Relaxed crystal structures

Ti3N4 (I-43d), relaxed in HSE06:
{"group": "I-43d", "cell": {"a": 6.313}, "sites": [["Ti", "12a", 0.375, 0, 0.25], ["N", "16c", 0.0552, 0.0552, 0.0552]]}

Sn3N4 (I-43d), relaxed in HSE06:
{"group": "I-43d", "cell": {"a": 7.463}, "sites": [["Sn", "12a", 0.375, 0, 0.25], ["N", "16c", -0.0163, -0.0163, -0.0163]]}

Hf3N4 (I-43d), relaxed in HSE06:
{"group": "I-43d", "cell": {"a": 7.555}, "sites": [["Hf", "12a", 0.375, 0, 0.25], ["N", "16c", -0.0244, -0.0244, -0.0244]]}

Ge3N4 (I-43d), relaxed in HSE06:
{"group": "I-43d", "cell": {"a": 6.799}, "sites": [["Ge", "12a", 0.375, 0, 0.25], ["N", "16c", -0.0277, -0.0277, -0.0277]]}

Zr3N4 (I-43d), relaxed in HSE06:
{"group": "I-43d", "cell": {"a": 6.738}, "sites": [["Zr", "12a", 0.375, 0, 0.25], ["N", "16c", 0.0658, 0.0658, 0.0658]]}

W3N4 (I-43d), relaxed in HSE06:
{"group": "I-43d", "cell": {"a": 6.367}, "sites": [["W", "12a", 0.375, 0, 0.25], ["N", "16c", 0.0759, 0.0759, 0.0759]]}
